Relaxed structures: LiSr2CuO4

One point defect at a time was put into LiSr2CuO4: Cu-on-Li antisite; Cu vacancy. The perfect cell has 32 atoms. Its lattice was held, and the atoms relaxed.

A neutral Cu-on-Li antisite in LiSr2CuO4 (P4/mmm), 32-atom cell, spin-polarized, relaxed in r2SCAN (our DFT code):
{"group": "I4/mmm", "cell": {"a": 7.823, "c": 13.698}, "sites": [["Cu", "2a", 0, 0, 0], ["Cu", "4c", 0, 0.5, 0], ["Cu", "4d", 0, 0.5, 0.25], ["Li", "2b", 0, 0, 0.5], ["Li", "4e", 0, 0, 0.2459], ["O", "8i", 0, 0.2502, 0], ["O", "8j", 0, 0.2623, 0.5], ["O", "16n", 0, 0.2627, 0.2495], ["Sr", "16m", 0.2486, 0.2486, 0.3744]]}

A neutral Cu-on-Li antisite in LiSr2CuO4 (P4/mmm), 32-atom cell, spin-polarized, relaxed in PBEsol (our DFT code):
{"group": "I4/mmm", "cell": {"a": 7.782, "c": 13.605}, "sites": [["Cu", "2a", 0, 0, 0], ["Cu", "4c", 0, 0.5, 0], ["Cu", "4d", 0, 0.5, 0.25], ["Li", "2b", 0, 0, 0.5], ["Li", "4e", 0, 0, 0.2454], ["O", "8i", 0, 0.2495, 0], ["O", "8j", 0, 0.2615, 0.5], ["O", "16n", 0, 0.2618, 0.2496], ["Sr", "16m", 0.2486, 0.2486, 0.3744]]}

A neutral Cu-on-Li antisite in LiSr2CuO4 (P4/mmm), 32-atom cell, spin-polarized, relaxed in vdW-DF2 (VASP):
{"group": "I4/mmm", "cell": {"a": 8.032, "c": 14.034}, "sites": [["Cu", "2a", 0, 0, 0], ["Cu", "4c", 0, 0.5, 0], ["Cu", "4d", 0, 0.5, 0.25], ["Li", "2b", 0, 0, 0.5], ["Li", "4e", 0, 0, 0.246], ["O", "8i", 0, 0.2495, 0], ["O", "8j", 0, 0.2594, 0.5], ["O", "16n", 0, 0.2596, 0.2495], ["Sr", "16m", 0.2482, 0.2482, 0.3744]]}

A neutral Cu vacancy in LiSr2CuO4 (P4/mmm), 32-atom cell, spin-polarized, relaxed in r2SCAN (our DFT code):
{"group": "I4/mmm", "cell": {"a": 7.823, "c": 13.698}, "sites": [["Cu", "2a", 0, 0, 0], ["Cu", "4e", 0, 0, 0.2448], ["Li", "4c", 0, 0.5, 0], ["Li", "4d", 0, 0.5, 0.25], ["O", "8i", 0, 0.2347, 0], ["O", "8j", 0, 0.2658, 0.5], ["O", "16n", 0, 0.237, 0.2469], ["Sr", "16m", 0.2438, 0.2438, 0.3754]]}

A neutral Cu vacancy in LiSr2CuO4 (P4/mmm), 32-atom cell, spin-polarized, relaxed in PBEsol (our DFT code):
{"group": "I4/mmm", "cell": {"a": 7.782, "c": 13.605}, "sites": [["Cu", "2a", 0, 0, 0], ["Cu", "4e", 0, 0, 0.2439], ["Li", "4c", 0, 0.5, 0], ["Li", "4d", 0, 0.5, 0.25], ["O", "8i", 0, 0.2355, 0], ["O", "8j", 0, 0.2671, 0.5], ["O", "16n", 0, 0.2377, 0.2466], ["Sr", "16m", 0.243, 0.243, 0.3762]]}

A neutral Cu vacancy in LiSr2CuO4 (P4/mmm), 32-atom cell, spin-polarized, relaxed in vdW-DF2 (VASP):
{"group": "I4/mmm", "cell": {"a": 8.032, "c": 14.034}, "sites": [["Cu", "2a", 0, 0, 0], ["Cu", "4e", 0, 0, 0.2447], ["Li", "4c", 0, 0.5, 0], ["Li", "4d", 0, 0.5, 0.25], ["O", "8i", 0, 0.2364, 0], ["O", "8j", 0, 0.271, 0.5], ["O", "16n", 0, 0.2399, 0.247], ["Sr", "16m", 0.2429, 0.2429, 0.3763]]}
